Relaxed surfaces of HfCrAs (P-62m)

Miller indices refer to the conventional cell with roughly a = 6.7 Å, c = 3.8 Å. A slab's termination, or an adsorbate's site, needn't be the most stable one. Unless it was free, the lattice is the bulk crystal's, which may come from another functional.

A (11-21) slab (15 As, 15 Cr and 15 Hf atoms, net moment 37.5 μB), relaxed in r2SCAN with the first 13 atoms held:
45
Lattice="7.7041 0 0 -1.1401 7.6192 0 0 0 26.2656" pbc="T T F"
As 6.564 1.657 11.262
As 0.668 6.737 11.262
Cr 2.885 3.349 12.502
As 4.52 5.247 12.513
Hf 0.977 1.134 12.956
Cr 5.833 0.045 13.143
Cr -0.819 5.776 13.143
Hf 5.733 2.975 13.542
Hf 2.094 6.11 13.542
As 3.616 1.216 13.763
As 0.668 3.756 13.763
Cr 4.693 5.447 15.003
As 6.328 7.345 15.014
As 1.038 1.205 7.359
Cr 5.999 6.964 7.658
Hf 3.943 4.577 8.14
Cr 3.359 1.736 8.192
Cr 1.219 3.579 8.192
As 6.671 4.694 8.52
As 3.655 7.292 8.52
Hf 6.257 2.021 8.615
Hf 1.072 6.487 8.615
Cr 1.047 1.215 9.943
As 2.676 3.106 10.115
Hf 5.72 6.64 10.465
Cr 5.072 3.704 10.571
Cr 2.912 5.564 10.571
Hf 3.953 0.84 11.023
Hf 0.246 4.034 11.023
Hf 2.745 3.187 15.511
Cr 2.117 0.315 15.725
Cr -0.002 2.14 15.725
Hf 5.055 0.592 16.036
Hf -0.163 5.087 16.036
As 5.429 3.33 16.193
As 2.489 5.862 16.193
Cr 6.478 7.52 17.519
As 1.519 1.764 17.802
Hf 4.59 5.328 17.913
Cr 3.938 2.358 18.117
Cr 1.749 4.244 18.117
Hf 6.753 2.747 18.378
Hf 1.718 7.085 18.378
As 5.422 0.354 18.831
As -0.452 5.415 18.831

A (20-21) slab (15 As, 15 Cr and 15 Hf atoms, net moment 40.7 μB), relaxed in r2SCAN with the first 16 atoms held:
45
Lattice="6.7398 0 0 3.3699 9.4753 0 0 0 25.7528" pbc="T T F"
Cr 8.411 8.82 11.356
As 6.74 3.483 12.122
Hf 8.126 5.871 12.098
Hf 0.597 0.814 12.505
As 3.37 0.814 12.505
Cr 2.534 3.176 12.515
Cr 5.904 7.928 12.496
Hf 4.756 5.233 12.913
As 3.37 7.621 12.889
Cr 5.041 2.284 13.655
As 6.74 6.423 14.421
Hf 8.126 8.811 14.397
Cr 2.534 1.393 14.795
As 3.37 3.754 14.804
Hf 7.337 3.754 14.804
Cr 2.534 6.116 14.814
As 3.353 7.068 7.443
Hf 4.821 9.417 7.711
As 6.767 4.405 7.796
Cr 5.971 2.013 7.867
Cr 5.895 6.816 7.937
As 3.414 1.778 8.124
Hf 4.049 4.462 8.08
Hf 8.147 8.822 8.365
Cr 8.421 5.853 8.996
Hf 1.401 2.928 9.753
As 6.737 0.54 9.865
Cr 2.56 0.232 10.206
Cr 5.917 4.964 10.172
Hf 3.981 7.34 10.206
As 6.769 7.333 10.219
Hf 4.74 2.29 10.621
As 3.365 4.685 10.621
As 6.741 1.087 15.132
Hf 4.766 8.16 15.236
Cr 5.015 5.261 16.055
Hf 4.809 2.295 16.626
As 6.875 9.399 16.894
Hf 7.345 6.627 16.973
Cr 2.495 4.21 17.087
Cr 9.363 9.046 17.088
As 3.282 6.616 17.309
Hf 1.366 1.605 17.365
As 6.701 4.009 17.577
Cr 5.095 8.102 18.069

A (10-11) slab (24 As, 24 Cr and 24 Hf atoms, net moment 61.1 μB), relaxed in r2SCAN:
72
Lattice="6.7398 0 0 0 13.8559 0 0 0 27.5771" pbc="T T F"
As 6.717 0.925 7.46
Hf 4.069 1.005 7.779
As 3.331 3.636 7.952
As 6.707 10.654 8.027
Cr 2.492 10.218 8.198
Cr 5.883 3.26 8.332
Hf 1.341 12.862 8.841
Hf 4.722 5.846 8.93
Cr 1.654 1.995 9.023
Cr 5.086 8.916 8.99
Hf 1.42 4.968 9.408
Hf 4.736 11.995 9.373
Cr 2.623 7.638 9.83
Cr 5.876 0.757 9.859
As 0.079 7.285 9.97
As 3.324 0.342 10.199
As 3.366 9.911 10.578
Hf 3.962 2.975 10.651
As 6.727 2.975 10.669
Hf 0.609 9.956 10.662
As 3.375 5.608 11.222
As 6.737 12.585 11.182
Cr 2.544 12.091 11.431
Cr 5.927 5.228 11.46
Hf 1.362 0.978 11.942
Hf 4.794 7.9 11.907
Cr 1.646 3.995 12.21
Cr 5.024 10.906 12.171
Hf 4.749 0.112 12.507
Hf 1.386 7.039 12.488
Cr 5.897 2.827 13.027
Cr 2.548 9.723 12.985
As 3.356 2.382 13.268
As 0.005 9.307 13.27
As 0.018 5.04 13.811
Hf 3.977 5.021 13.805
As 3.388 11.94 13.766
Hf 0.607 11.959 13.773
As 6.726 0.743 14.31
As 3.375 7.674 14.307
Cr 2.527 0.297 14.55
Cr 5.918 7.257 14.592
Hf 1.379 3.012 15.07
Hf 4.756 9.942 15.089
Cr 1.654 6.074 15.406
Cr 5.016 12.985 15.367
Hf 4.732 2.147 15.635
Hf 1.424 9.081 15.67
Cr 5.914 4.889 16.146
Cr 2.557 11.752 16.117
As 3.367 4.396 16.395
As 0.005 11.372 16.355
Hf 0.592 0.15 16.926
As 3.357 0.149 16.908
Hf 3.979 7.024 16.915
As 6.735 7.07 16.999
As 6.693 2.783 17.378
As 3.449 9.695 17.608
Cr 2.506 2.367 17.718
Cr 5.993 9.343 17.747
Hf 1.366 4.986 18.204
Hf 4.79 12.012 18.169
Cr 5.024 1.13 18.554
Cr 1.717 8.064 18.587
Hf 1.353 11.134 18.647
Hf 4.711 4.119 18.736
Cr 2.513 13.721 19.245
Cr 5.861 6.762 19.379
As 3.337 6.327 19.55
As 6.701 13.344 19.625
Hf 0.699 2.119 19.798
As 3.347 2.2 20.117

A (21-31) slab (18 As, 18 Cr and 18 Hf atoms, net moment 47 μB), relaxed in r2SCAN with the first 18 atoms held:
54
Lattice="7.7041 0 0 0.6678 10.0346 0 0 0 25.7214" pbc="T T F"
Hf 2.785 5.423 11.298
Hf 7.541 7.352 11.406
As 2.476 8.164 11.426
As 7.468 1.916 11.743
Cr 7.641 4.415 11.751
As 5.424 5.704 12.059
Cr 5.833 0.076 12.206
Cr 2.13 2.586 12.222
Hf 5.042 3.009 12.524
Hf 4.592 8.078 13.197
As 3.616 0.785 13.325
Hf 1.644 10.008 13.305
As 1.572 4.572 13.642
Cr 1.745 7.071 13.65
As 7.232 8.36 13.958
Cr 7.641 2.732 14.105
Cr 3.937 5.242 14.121
Hf 6.85 5.665 14.423
As 6.573 2.843 7.666
Hf 6.866 0.19 7.764
Hf 4.058 2.061 7.805
As 4.526 6.682 7.807
Cr 4.769 9.225 7.955
As 1.868 0.394 8.126
Cr 2.987 4.808 8.435
Cr 6.923 7.376 8.374
Hf 2.125 7.801 8.791
Hf 0.973 2.721 9.374
As 0.693 5.512 9.391
Hf 5.72 4.669 9.491
Cr 5.792 1.648 9.904
As 6.264 9.217 9.943
As 3.611 3.044 10.217
Cr 4.621 7.387 10.271
Cr 0.95 9.96 10.302
Hf 3.203 0.358 10.63
Hf 5.692 0.674 15.148
Hf 2.781 2.648 15.186
As 5.435 3.428 15.177
As 3.449 7.21 15.55
Cr 3.594 9.743 15.565
As 0.67 0.988 15.747
Cr 1.786 5.422 16.046
Cr 5.808 7.955 16.135
Hf 1.01 8.356 16.28
Hf 7.55 3.331 16.964
Hf 4.674 5.201 16.994
As 7.268 6.105 17.167
Cr 4.681 2.335 17.454
As 5.108 9.837 17.695
Cr 6.889 0.503 17.846
As 2.491 3.659 17.811
Cr 3.372 7.988 17.927
Hf 1.993 0.946 17.973
